Relaxed structures: I4/mmm Ba4As2O(001) on P42/nmc HfO2(100)

2 cells of Ba4As2O(001) on 3 of HfO2(100), with [010] along [001]; the film is strained by +4.1% and +0.3% in the plane and −1.1% along its normal. The learned potential PET-MAD placed the film on the substrate, for up to three pairs of terminations. DFT then relaxed up to 6 Å on each side of the interface, with the rest of the substrate held and the rest of the film rigid, and the same atoms of each slab alone.

The interface (12 As, 24 Ba, 33 Hf and 72 O atoms), relaxed in r2SCAN+rVV10:
141
Lattice="0 5.1523 0 -10.6927 0 0 0 0 57.6" pbc="T T F"
O -8.911 0.911 7.176
O -5.347 0.911 7.176
O -1.782 0.911 7.176
O -8.912 3.343 7.241
O -5.348 3.343 7.241
O -1.783 3.343 7.241
Hf -7.129 2.046 7.516
Hf -3.565 2.046 7.516
Hf -0.001 2.046 7.516
Hf -8.91 4.676 8.78
Hf -5.346 4.676 8.78
Hf -1.782 4.676 8.78
O -10.692 0.693 9.028
O -7.127 0.693 9.028
O -3.563 0.693 9.028
O -7.129 3.313 9.075
O -3.565 3.313 9.075
O -0.001 3.313 9.075
O -8.912 4.135 10.841
O -5.348 4.135 10.841
O -1.784 4.135 10.841
O -8.91 1.568 10.997
O -5.346 1.568 10.997
O -1.782 1.568 10.997
Hf -10.691 2.522 11.007
Hf -7.126 2.522 11.007
Hf -3.562 2.522 11.007
Hf -8.911 0 12.68
Hf -5.346 0 12.68
Hf -1.782 0 12.68
O -7.128 1.038 12.68
O -3.564 1.038 12.68
O 0 1.038 12.68
O -7.128 3.615 12.68
O -3.564 3.615 12.68
O 0 3.615 12.68
O -8.911 1.538 14.462
O -5.346 1.538 14.462
O -1.782 1.538 14.462
Hf -7.128 2.576 14.462
Hf -3.564 2.576 14.462
Hf 0 2.576 14.462
O -8.911 4.114 14.462
O -5.346 4.114 14.462
O -1.782 4.114 14.462
Hf -8.911 0 16.244
Hf -5.346 0 16.244
Hf -1.782 0 16.244
O -7.128 1.038 16.244
O -3.564 1.038 16.244
O 0 1.038 16.244
O -7.128 3.615 16.244
O -3.564 3.615 16.244
O 0 3.615 16.244
O -8.911 1.538 18.026
O -5.346 1.538 18.026
O -1.782 1.538 18.026
Hf -7.128 2.576 18.026
Hf -3.564 2.576 18.026
Hf 0 2.576 18.026
O -8.911 4.114 18.026
O -5.346 4.114 18.026
O -1.782 4.114 18.026
Hf -8.911 0 19.809
Hf -5.346 0 19.809
Hf -1.782 0 19.809
O -7.128 1.038 19.809
O -3.564 1.038 19.809
O 0 1.038 19.809
O -7.128 3.615 19.809
O -3.564 3.615 19.809
O 0 3.615 19.809
O -8.924 1.636 21.487
Hf -7.071 2.466 21.466
Hf -3.526 2.569 21.547
O -5.284 1.513 21.569
O -1.768 1.564 21.602
Hf -0.002 2.598 21.58
O -5.313 4.106 21.568
O -9.074 4.203 21.629
O -1.772 4.151 21.68
O -7.142 0.891 23.217
O -7.137 3.529 23.205
O -3.655 3.471 23.405
O -10.631 0.853 23.548
Hf -5.301 4.91 23.509
O -3.539 0.891 23.562
O -0.022 3.449 23.575
Hf -8.916 4.85 23.568
Hf -1.775 4.952 23.669
Hf -7.089 2.28 24.741
O -8.709 1.058 25.24
O -5.472 1.117 25.177
Hf -10.43 2.205 25.212
Hf -3.606 2.347 25.15
O -8.706 3.587 25.191
O -5.522 3.662 25.156
O -1.693 1.318 25.318
O -2.109 3.831 25.323
Ba -6.853 4.888 27.178
Ba -1.825 4.986 27.515
As -4.293 2.349 28.002
As -10.066 2.378 28.005
Ba -7.142 2.347 30.21
O -7.089 4.921 30.179
Ba -9.787 4.93 30.267
Ba -1.77 2.361 30.411
Ba -4.438 4.928 30.375
O -1.769 4.936 30.528
As -9.787 2.353 32.605
As -4.44 2.353 32.605
Ba -7.114 4.93 33.285
Ba -1.768 4.93 33.285
Ba -9.787 2.354 35.847
Ba -4.441 2.354 35.847
As -7.114 4.93 36.528
As -1.767 4.93 36.528
O -9.788 2.354 38.83
Ba -7.114 2.353 38.83
O -4.441 2.354 38.83
Ba -1.768 2.353 38.83
Ba -9.787 4.93 38.829
Ba -4.441 4.93 38.829
As -7.114 4.929 41.132
As -1.767 4.929 41.132
Ba -9.787 2.354 41.812
Ba -4.441 2.354 41.812
Ba -7.114 4.93 44.374
Ba -1.768 4.93 44.374
As -9.787 2.354 45.055
As -4.44 2.354 45.055
Ba -7.112 2.357 47.463
Ba -1.765 2.357 47.463
Ba -9.784 4.932 47.531
Ba -4.437 4.932 47.531
O -7.11 4.935 47.864
O -1.764 4.935 47.864
As -9.786 2.349 49.704
As -4.439 2.349 49.704
Ba -7.111 4.947 50.415
Ba -1.764 4.947 50.415

The strained slab of I4/mmm Ba4As2O(001) alone (12 As, 24 Ba and 6 O atoms), relaxed in r2SCAN+rVV10:
42
Lattice="0 5.1523 0 -10.6927 0 0 0 0 38.4" pbc="T T F"
Ba -7.091 4.932 7.676
Ba -1.734 4.938 7.675
As -9.794 2.345 8.333
As -4.448 2.344 8.334
O -7.107 4.926 10.22
O -1.758 4.927 10.219
Ba -9.783 4.924 10.509
Ba -4.436 4.923 10.503
Ba -7.117 2.349 10.581
Ba -1.776 2.351 10.579
As -9.78 2.347 12.978
As -4.434 2.347 12.978
Ba -7.107 4.924 13.658
Ba -1.761 4.924 13.658
Ba -9.781 2.348 16.22
Ba -4.434 2.348 16.22
As -7.107 4.923 16.901
As -1.76 4.923 16.901
O -9.781 2.348 19.203
Ba -7.107 2.347 19.203
O -4.434 2.348 19.203
Ba -1.761 2.347 19.203
Ba -9.78 4.924 19.202
Ba -4.434 4.924 19.202
As -7.107 4.923 21.505
As -1.76 4.923 21.505
Ba -9.781 2.348 22.185
Ba -4.434 2.348 22.185
Ba -7.107 4.924 24.747
Ba -1.761 4.924 24.747
As -9.78 2.347 25.428
As -4.434 2.347 25.428
Ba -7.105 2.351 27.836
Ba -1.758 2.351 27.836
Ba -9.777 4.926 27.904
Ba -4.431 4.926 27.904
O -7.103 4.929 28.237
O -1.757 4.929 28.237
As -9.779 2.343 30.077
As -4.433 2.343 30.077
Ba -7.104 4.941 30.788
Ba -1.757 4.941 30.788
